Relaxed structures from a DFT study of the aqueous equilibrium [Pd(H2O)4]²⁺ + C2H4NO2⁻ ⇌ [Pd(C2H4NO2)(H2O)2]⁺ + 2 H2O; ligand, in any protonation state: glycinate

They can include metastable forms and fragments. Learned potentials proposed many of the starting structures.

A dissolved species (2 C, 8 H, 1 N, 4 O and 1 Pd atoms, charge +1, singlet), relaxed in B3LYP-D4 in a continuum of water:
16
pbc="F F F"
Pd 0.021 0.779 0.185
N 0.705 -1.001 -0.46
C -0.414 -1.979 -0.49
C -1.545 -1.545 0.43
O -1.523 -0.296 0.815
O -2.444 -2.316 0.754
H 1.145 -0.918 -1.382
H 1.436 -1.308 0.192
H -0.824 -2.017 -1.511
H -0.064 -2.985 -0.222
O -0.84 2.562 0.871
O 1.652 1.897 -0.471
H -1.412 2.439 1.649
H 1.803 1.825 -1.43
H -0.186 3.237 1.125
H 2.489 1.624 -0.055

A dissolved species (2 C, 8 H, 1 N, 4 O and 1 Pd atoms, charge +1, singlet), relaxed in B3LYP-D4 in a continuum of water:
16
pbc="F F F"
Pd -0.245 0.579 -0.398
N 0.71 -0.284 1.151
C 0.404 -1.737 1.172
C -0.046 -2.221 -0.198
O -0.414 -1.29 -1.041
O -0.097 -3.414 -0.477
H 0.452 0.159 2.038
H 1.716 -0.128 1.022
H -0.43 -1.914 1.867
H 1.271 -2.316 1.519
O -0.041 2.502 0.377
O -1.291 1.344 -2.044
H -0.577 3.165 -0.094
H 0.876 2.828 0.336
H -0.818 2.059 -2.506
H -1.469 0.668 -2.721

A dissolved species (2 C, 8 H, 1 N, 4 O and 1 Pd atoms, charge +1, singlet), relaxed in B3LYP-D4 in a continuum of water:
16
pbc="F F F"
Pd -0.542 0.394 0.296
N 0.414 -0.51 -1.227
C 1.748 -0.975 -0.769
C 1.782 -1.128 0.744
O 0.82 -0.535 1.402
O 2.684 -1.738 1.311
H -0.163 -1.304 -1.527
H 0.498 0.117 -2.034
H 2.499 -0.216 -1.035
H 2.024 -1.919 -1.258
O -1.431 1.3 1.961
O -1.913 1.331 -0.964
H -2.399 1.195 1.982
H -1.109 0.937 2.805
H -2.747 0.834 -1.039
H -2.166 2.218 -0.648

A dissolved species (2 C, 8 H, 1 N, 4 O and 1 Pd atoms, charge +1, singlet), relaxed in B3LYP-D4 in a continuum of water:
16
pbc="F F F"
Pd 0.559 0.489 0.094
N -0.249 -1.228 -0.58
C -1.589 -1.418 0.033
C -2.162 -0.094 0.514
O -3.347 0.027 0.81
O -1.308 0.89 0.633
H 0.361 -2.028 -0.384
H -0.326 -1.155 -1.601
H -1.486 -2.066 0.916
H -2.278 -1.902 -0.672
O 2.49 -0.039 -0.484
O 1.288 2.297 0.859
H 3.17 0.565 -0.136
H 0.59 2.833 1.277
H 2.608 -0.037 -1.451
H 1.679 2.867 0.173

A dissolved species (2 C, 8 H, 1 N, 4 O and 1 Pd atoms, charge +1, singlet), relaxed in B3LYP-D4 in a continuum of water:
16
pbc="F F F"
Pd -0.339 -0.183 0.637
N -0.052 -0.387 -1.345
C 1.162 0.363 -1.754
C 2.079 0.609 -0.565
O 1.544 0.441 0.617
O 3.239 0.982 -0.712
H -0.874 -0.077 -1.873
H 0.06 -1.39 -1.534
H 0.859 1.349 -2.137
H 1.701 -0.166 -2.551
O -0.481 -0.006 2.718
O -2.303 -0.878 0.54
H -1.321 0.383 3.02
H -2.542 -1.433 1.304
H 0.222 0.546 3.103
H -2.954 -0.154 0.531

A dissolved species (2 C, 8 H, 1 N, 4 O and 1 Pd atoms, charge +1, singlet), relaxed in B3LYP-D4 in a continuum of water:
16
pbc="F F F"
Pd -0.244 0.591 -0.398
N 0.711 -0.271 1.153
C 0.411 -1.726 1.172
C -0.037 -2.209 -0.199
O -0.409 -1.279 -1.04
O -0.083 -3.402 -0.479
H 0.449 0.17 2.041
H 1.716 -0.11 1.027
H -0.422 -1.908 1.867
H 1.281 -2.301 1.517
O -0.05 2.517 0.373
O -1.278 1.375 -2.044
H -0.53 3.183 -0.15
H 0.876 2.821 0.397
H -0.697 1.866 -2.653
H -1.694 0.681 -2.585

A dissolved species with 12 outer waters (2 C, 32 H, 1 N, 16 O and 1 Pd atoms, charge +1, singlet), relaxed in B3LYP-D4 in a continuum of water:
52
pbc="F F F"
Pd -0.485 -0.943 -0.265
N 0.268 -2.323 1.001
C 0.594 -3.566 0.259
C -0.048 -3.582 -1.119
O -0.617 -2.484 -1.509
O -0.004 -4.582 -1.844
H -0.411 -2.504 1.746
H 1.119 -1.91 1.433
H 0.282 -4.456 0.822
H 1.683 -3.624 0.112
O -0.3 0.559 1.123
O -1.17 0.385 -1.725
H -1.023 1.253 1.097
H 0.586 1.021 0.978
H -0.479 1.105 -1.802
H -1.152 -0.08 -2.61
O -0.777 -0.331 3.728
H -0.565 -0.1 2.798
H -1.481 0.317 3.958
O 1.831 -0.305 4.513
H 0.857 -0.237 4.344
H 2.1 0.577 4.81
O -0.87 -0.822 -4.111
H -1.382 -0.488 -4.863
H -0.872 -1.812 -4.196
O 2.628 -0.924 1.914
H 2.402 -0.667 2.839
H 2.51 -0.105 1.392
O -2.303 2.286 1.245
H -2.89 2.029 0.484
H -2.062 3.213 1.093
O 3.006 3.744 1.841
H 2.771 3.721 2.783
H 2.647 4.588 1.524
O -0.835 -3.555 -4.367
H -0.211 -3.868 -5.04
H -0.537 -3.972 -3.525
O 2.039 1.528 0.524
H 1.802 1.772 -0.401
H 2.361 2.349 0.967
O 1.7 0.183 -3.836
H 0.812 -0.201 -4.035
H 2.045 0.487 -4.689
O -3.644 1.316 -0.878
H -4.02 1.954 -1.504
H -2.818 0.99 -1.304
O -2.836 1.556 3.895
H -2.714 1.882 2.974
H -2.702 2.335 4.456
O 0.955 1.986 -1.98
H 0.882 2.883 -2.338
H 1.325 1.424 -2.713
